Relaxed surfaces of Zr4O (Cmce)

Miller indices refer to the conventional cell with roughly a = 6.5 Å, b = 11.4 Å, c = 5.2 Å. A slab's termination, or an adsorbate's site, needn't be the most stable one. Unless it was free, the lattice is the bulk crystal's, which may come from another functional.

A (041) slab (20 O and 80 Zr atoms), relaxed in r2SCAN:
100
Lattice="12.2515 0 0 -3.4537 12.5429 0 0 0 27.4858" pbc="T T F"
O 0.111 0.028 7.879
Zr 1.981 0.546 8.55
O 9.194 2.541 8.599
Zr 0.304 6.828 8.632
O 7.467 8.794 8.598
Zr 8.128 0.548 8.68
Zr 1.098 3.694 8.722
Zr 7.295 3.716 8.693
Zr 6.436 6.813 8.693
Zr -0.621 9.927 8.728
Zr 5.531 9.962 8.683
Zr 11.119 1.384 8.863
Zr 8.532 10.773 8.868
Zr 5.162 1.428 9.019
Zr 4.228 4.538 8.988
Zr 3.429 7.687 9.022
Zr 2.478 10.803 9.009
Zr 10.319 4.519 9.081
Zr 9.448 7.668 9.082
O 6.163 5.07 10.024
O 4.438 11.344 10.022
Zr 8.947 2.461 11.023
Zr 7.214 8.738 11.023
Zr 6.454 11.9 10.985
Zr 2.894 2.499 11.05
Zr 2.038 5.606 11.056
Zr 8.128 5.612 11.077
Zr 1.169 8.77 11.061
Zr 0.31 11.88 11.054
O 4.849 1.334 11.249
O 3.124 7.609 11.252
Zr 6.78 0.161 11.432
Zr 5.897 3.326 11.43
Zr 5.041 6.429 11.431
Zr -1.003 6.471 11.439
Zr 4.179 9.608 11.435
Zr 0.704 0.193 11.488
Zr -0.183 3.296 11.452
Zr -1.926 9.617 11.453
O 1.8 3.869 12.514
O 0.075 10.141 12.515
Zr 4.613 1.268 13.52
Zr 2.877 7.541 13.515
Zr 10.779 1.283 13.592
Zr 3.753 4.411 13.553
Zr 9.931 4.421 13.585
Zr 9.069 7.557 13.587
Zr 2.038 10.678 13.55
Zr 8.187 10.69 13.594
O 0.472 0.13 13.743
O -1.255 6.401 13.743
Zr 1.554 2.113 13.892
Zr 7.702 2.124 13.935
Zr 0.672 5.246 13.899
Zr -0.191 8.381 13.901
Zr 5.988 8.391 13.933
Zr -1.038 11.519 13.894
Zr 6.864 5.262 13.971
Zr 5.128 11.535 13.966
O 9.666 2.662 14.971
O 7.941 8.933 14.972
Zr 0.24 0.067 15.998
Zr -0.585 3.186 16.033
Zr -1.507 6.331 16.047
Zr -2.327 9.506 16.034
Zr 6.414 0.099 16.054
Zr 5.562 3.195 16.051
Zr 4.7 6.373 16.055
Zr 3.844 9.476 16.056
O 6.617 5.194 16.234
O 4.892 11.469 16.237
Zr 9.431 0.923 16.432
Zr 8.572 4.033 16.425
Zr 1.612 7.191 16.409
Zr 7.702 7.196 16.43
Zr 6.847 10.304 16.436
Zr 3.287 0.903 16.501
Zr 2.527 4.065 16.463
Zr 0.794 10.341 16.463
O 5.303 1.459 17.463
O 3.578 7.732 17.462
Zr 0.292 5.135 18.404
Zr -0.578 8.283 18.405
Zr 7.263 2 18.477
Zr 6.312 5.116 18.464
Zr 5.513 8.264 18.497
Zr 4.579 11.375 18.467
Zr 1.209 2.029 18.618
Zr -1.378 11.419 18.622
Zr 4.21 2.841 18.803
Zr 10.362 2.876 18.758
Zr 3.305 5.989 18.793
Zr 2.446 9.087 18.793
Zr 8.643 9.109 18.764
Zr 1.613 12.255 18.806
O 2.274 4.008 18.888
Zr 9.437 5.975 18.853
O 0.547 10.261 18.887
Zr 7.76 12.257 18.936
O 0.832 0.231 19.607

A (041) slab (10 O and 40 Zr atoms), relaxed in r2SCAN with the first 20 atoms held:
50
Lattice="6.5049 0 0 3.2524 11.8118 0 0 0 26.4431" pbc="T T F"
Zr 3.252 9.332 11.043
Zr 6.505 9.338 11.04
Zr 1.626 3.456 11.091
Zr 4.879 3.456 11.091
O 6.505 5.018 11.246
Zr 3.252 0.704 11.449
Zr 4.879 6.58 11.401
Zr 8.131 6.58 11.401
Zr 6.505 0.699 11.452
O 3.252 2.754 12.494
Zr 3.252 4.803 13.54
Zr 6.505 4.809 13.537
Zr 4.879 10.739 13.588
Zr 8.131 10.739 13.588
O 6.505 0.489 13.743
Zr 1.626 2.051 13.898
Zr 4.879 2.051 13.898
Zr 3.252 7.981 13.949
Zr 6.505 7.987 13.946
O 6.505 10.036 14.992
O 6.505 0.105 7.845
Zr 6.505 2.038 8.55
O 6.505 9.531 8.602
Zr 4.877 7.982 8.686
Zr 8.133 7.982 8.686
Zr 3.252 2.061 8.752
Zr 4.868 11.09 8.862
Zr 8.142 11.09 8.862
Zr 3.252 5.248 9.003
Zr 6.505 5.316 9.006
O 3.252 7.283 10.015
Zr 6.505 0.236 16.028
Zr 3.252 0.279 16.021
Zr 4.895 6.228 16.064
Zr 8.114 6.228 16.064
O 3.252 7.77 16.234
Zr 6.505 3.469 16.421
Zr 4.885 9.337 16.435
Zr 8.125 9.337 16.435
Zr 3.252 3.522 16.456
O 6.505 5.513 17.474
Zr 1.68 1.647 18.398
Zr 4.825 1.647 18.398
Zr 3.252 7.445 18.475
Zr 6.505 7.529 18.488
Zr 1.613 4.782 18.795
Zr 4.892 4.782 18.795
Zr 3.252 10.686 18.828
Zr 6.505 10.799 18.821
O 3.252 3.261 18.881

A (221) slab (20 O and 80 Zr atoms), relaxed in r2SCAN:
100
Lattice="6.5654 0 0 -0.1205 23.5731 0 0 0 27.3973" pbc="T T F"
O 5.017 0.778 7.802
Zr 4.78 22.41 8.459
Zr 0.052 4.808 8.612
Zr 3.37 4.776 8.618
O 0.024 9.074 8.618
Zr 0.049 16.503 8.616
Zr 3.247 16.534 8.645
O 3.25 20.811 8.592
Zr 1.641 10.628 8.687
Zr 4.931 10.659 8.69
Zr 1.593 22.413 8.738
Zr 3.406 1.516 8.923
Zr 0.032 1.575 8.871
Zr 0.017 13.293 9.029
Zr 1.727 19.208 9.037
Zr 1.619 7.427 9.082
Zr 5.084 7.472 9.055
Zr 3.279 13.333 9.06
Zr 4.858 19.167 9.079
O 4.993 5.454 9.994
O 1.643 17.217 10.011
Zr 4.962 3.378 10.913
Zr 1.735 3.471 10.939
Zr 4.948 15.216 10.944
Zr -0.046 9.315 11.005
Zr 3.311 9.313 11.007
Zr 1.606 15.19 11.017
Zr -0.024 21.1 10.972
Zr 3.169 21.084 10.974
O 3.333 1.818 11.168
O 0.016 13.584 11.243
Zr 4.967 0.201 11.409
Zr 1.737 0.24 11.469
Zr 0.036 6.12 11.462
Zr 3.406 6.099 11.454
Zr 1.661 12.019 11.463
Zr 4.981 12.006 11.495
Zr 0.057 17.886 11.458
Zr 3.258 17.905 11.466
O 4.962 9.985 12.51
O 1.612 21.776 12.473
Zr 3.311 2.089 13.422
Zr 0.062 2.075 13.463
Zr 1.703 7.965 13.491
Zr 4.924 7.963 13.473
Zr 3.294 13.844 13.517
Zr -0.022 13.864 13.473
Zr 4.921 19.739 13.454
Zr 1.57 19.763 13.472
O 3.343 6.369 13.699
O 0 18.155 13.699
Zr 1.762 4.774 13.924
Zr 4.982 4.773 13.906
Zr 0.059 10.662 13.934
Zr 4.995 16.548 13.925
Zr 1.645 16.572 13.943
Zr 0.022 22.447 13.924
Zr 3.271 22.466 13.88
Zr 3.375 10.649 13.975
O 1.723 2.752 14.887
O 4.953 14.535 14.924
Zr 1.705 0.731 15.902
Zr 5.025 0.719 15.934
Zr 0.084 6.618 15.935
Zr 3.28 6.639 15.944
Zr 4.949 12.498 15.928
Zr -0.057 18.425 15.939
Zr 3.308 18.406 15.931
Zr 1.719 12.536 15.989
O 3.353 10.92 16.229
O -0.016 22.726 16.154
Zr 0.166 3.422 16.392
Zr 3.375 3.425 16.39
Zr 0.024 15.21 16.426
Zr 3.396 15.227 16.424
Zr 4.959 21.12 16.381
Zr 4.951 9.266 16.458
Zr 1.724 9.359 16.484
Zr 1.617 21.094 16.454
O 1.692 7.284 17.404
O 4.923 19.093 17.386
Zr 1.602 5.265 18.343
Zr 5.067 5.31 18.315
Zr 1.707 17.144 18.319
Zr 3.286 22.978 18.337
Zr 4.839 17.102 18.361
Zr -0.017 23.017 18.368
Zr 0.089 11.162 18.527
Zr 3.28 11.221 18.474
Zr 1.755 2.078 18.708
Zr 5.045 2.109 18.71
Zr 4.973 13.898 18.659
O 0.096 3.663 18.779
Zr 0.068 7.929 18.785
Zr 3.316 7.962 18.78
O 3.316 15.499 18.805
Zr -0.049 19.807 18.781
Zr 3.319 19.777 18.752
Zr 1.785 13.901 18.938
O 1.669 11.959 19.595

A (010) slab (6 O and 24 Zr atoms), relaxed in r2SCAN:
30
Lattice="5.1719 0 0 0 6.5049 0 0 0 30.217" pbc="T T F"
Zr 1.342 0 7.609
Zr 1.244 3.252 7.609
Zr 3.879 1.626 8.544
Zr 3.879 4.879 8.544
O 0.022 0 9.388
O 2.564 3.252 9.388
Zr 1.293 1.626 10.327
Zr 1.293 4.879 10.327
Zr 3.874 0 11.318
Zr 3.884 3.252 11.318
Zr 1.286 0 13.212
Zr 1.3 3.252 13.212
Zr 3.879 1.626 14.211
Zr 3.879 4.879 14.211
O 2.586 0 15.109
O 0 3.252 15.109
Zr 1.293 1.626 16.006
Zr 1.293 4.879 16.006
Zr 3.886 0 17.005
Zr 3.872 3.252 17.005
Zr 1.298 0 18.899
Zr 1.288 3.252 18.899
Zr 3.879 1.626 19.89
Zr 3.879 4.879 19.89
O 5.15 0 20.829
O 2.608 3.252 20.829
Zr 1.293 1.626 21.673
Zr 1.293 4.879 21.673
Zr 3.83 0 22.608
Zr 3.928 3.252 22.608

A (001) slab (12 O and 48 Zr atoms), relaxed in r2SCAN:
60
Lattice="6.5654 0 0 0.1205 11.3012 0 0 0 30.5157" pbc="T T F"
O 1.775 8.498 7.834
Zr 1.873 6.665 8.746
Zr 3.361 3.795 8.81
Zr 3.411 9.412 8.807
Zr 0.25 9.508 8.762
Zr 1.672 1.014 8.873
Zr 4.97 0.996 8.853
Zr 5.031 6.559 8.922
Zr 0.062 3.794 8.952
O 0.025 0.014 10.107
O 3.371 5.662 10.125
Zr 3.333 1.9 11.335
Zr 1.71 4.723 11.33
Zr 0.127 7.559 11.295
Zr 5.061 10.37 11.324
Zr 6.545 1.84 11.394
Zr 4.916 4.674 11.395
Zr 3.325 7.512 11.372
Zr 1.725 10.341 11.352
O 4.978 2.832 12.684
O 1.751 8.492 12.653
Zr 1.779 6.62 13.937
Zr 0.16 9.462 13.934
Zr 1.673 0.96 14.002
Zr 4.992 0.973 13.969
Zr 3.375 3.804 13.963
Zr 6.601 3.762 14.011
Zr 5.023 6.602 14
Zr 3.384 9.42 13.972
O 0 0 15.258
O 3.343 5.651 15.258
Zr 3.302 1.881 16.543
Zr 1.663 4.699 16.516
Zr 0.085 7.539 16.504
Zr 1.694 10.328 16.546
Zr 5.013 10.341 16.513
Zr 6.526 1.84 16.582
Zr 4.907 4.681 16.579
Zr 3.311 7.497 16.552
O 1.708 8.469 17.832
O 4.935 2.809 17.863
Zr 3.361 3.79 19.143
Zr 1.77 6.627 19.121
Zr 0.141 9.462 19.122
Zr 1.625 0.931 19.191
Zr 4.961 0.96 19.163
Zr 6.559 3.742 19.221
Zr 4.976 6.579 19.186
Zr 3.353 9.401 19.18
O 3.315 5.639 20.39
O 6.661 11.287 20.409
Zr 1.655 4.743 21.593
Zr 6.624 7.507 21.564
Zr 5.014 10.287 21.643
Zr 3.275 1.889 21.708
Zr 3.325 7.506 21.705
Zr 1.716 10.305 21.663
Zr 6.436 1.793 21.753
Zr 4.813 4.636 21.769
O 4.911 2.804 22.682

A (131) slab (8 O and 32 Zr atoms), relaxed in r2SCAN:
40
Lattice="8.3103 0 0 0.6729 8.3307 0 0 0 24.7884" pbc="T T F"
Zr 3.232 0.598 7.745
Zr 5.034 3.245 7.79
Zr 7.794 4.846 7.79
Zr 1.095 7.531 7.778
O 5.723 5.344 8.226
O 1.536 5.406 8.198
Zr 3.672 6.019 8.754
Zr 6.537 7.458 8.831
Zr 2.176 3.289 8.932
Zr 7.489 2.009 8.959
Zr 1.712 0.389 10.345
Zr 4.619 1.79 10.407
Zr 6.189 4.549 10.363
Zr 0.752 5.898 10.353
O 2.542 2.451 11.021
O 6.7 2.438 11.055
Zr 0.476 3.07 11.638
Zr 3.337 4.504 11.636
Zr 7.191 0.313 11.714
Zr 4.955 7.284 11.658
Zr 2.992 1.594 13.074
Zr 5.901 2.954 13.13
Zr 7.519 5.734 13.152
Zr 2.069 7.168 13.151
O 4.157 7.8 13.733
O 8.314 7.786 13.767
Zr 5.564 0.117 14.382
Zr 0.161 1.518 14.444
Zr 1.793 4.34 14.435
Zr 4.667 5.688 14.425
Zr 3.367 8.228 15.829
Zr 8.68 6.949 15.857
Zr 4.319 2.78 15.958
Zr 7.185 4.218 16.034
O 1.01 4.832 16.591
O 5.133 4.894 16.563
Zr 6.951 1.309 17.044
Zr 1.451 2.707 17.011
Zr 3.062 5.392 16.998
Zr 5.822 6.993 16.998
